Relaxed point defects in CsBeSiH5 (Pnnm)

Each is one defect in a periodic cell, named by the atoms that it adds and removes. Nearby atoms may have rearranged, and its site needn't be the most stable one. Unless it was free, the lattice is the bulk crystal's, which may come from another functional.

One Si vacancy (Be8Cs8H40Si7), relaxed in r2SCAN:
63
Lattice="0 0 -10.3988 0 10.8875 0 10.1626 0 15.5983" pbc="T T T"
Cs 0.878 8.289 -7.899
H 1.468 4.934 -6.418
Si 2.807 10.21 -5.387
Be 0.904 0.493 -5.168
H 0.972 1.896 -5.142
H 2.725 8.717 -5.143
H 0.054 10.833 -4.081
H 1.231 5.043 -3.475
H 2.422 3.299 -2.539
Be 4.191 5.976 -2.47
Cs 0.883 8.306 -2.466
Si 2.284 4.803 -2.422
H 4.126 7.385 -2.444
H 3.773 0.054 -2.23
H 3.328 10.852 -1.635
H 5.094 5.429 -1.427
H 1.436 4.874 -1.175
H 0.014 10.816 -0.98
Be 0.957 0.335 0.128
H 1.116 1.746 0.119
Cs 4.161 2.634 0.105
Cs 5.956 8.02 0.06
H 2.086 10.363 0.197
H 6.37 0.277 1.252
H 5.085 5.356 1.548
H 1.202 5.024 1.681
H 4.144 7.334 2.532
Be 5.984 4.862 2.623
Be 4.204 5.929 2.593
Si 7.915 6.008 2.561
H 7.821 7.518 2.649
H 2.369 3.281 2.651
H 6.04 3.459 2.676
Si 2.276 4.791 2.715
H 8.949 5.758 3.631
H 3.43 10.202 3.636
H 5.098 5.437 3.672
H 6.309 0.446 4.176
H 7.459 2.157 5.221
Cs 5.952 8.025 5.21
H 9.092 8.93 5.231
Be 9.234 10.332 5.241
Si 7.342 0.646 5.259
Cs 4.257 2.841 5.279
H 4.021 10.538 5.841
H 10.082 10.817 6.341
H 6.47 0.501 6.484
H 8.681 5.926 6.507
H 5.06 5.453 6.847
Si 7.895 6.046 7.79
Cs 9.341 2.572 7.859
H 6.018 3.496 7.874
Be 5.966 4.901 7.895
H 7.802 7.555 7.883
H 8.984 5.79 8.8
H 6.413 0.317 9.346
H 10.134 10.869 9.395
Si 7.34 0.533 10.52
H 7.373 2.046 10.543
H 9.234 8.904 10.46
Be 9.291 10.307 10.478
H 8.768 5.883 11.722
Cs 9.414 2.558 13.103
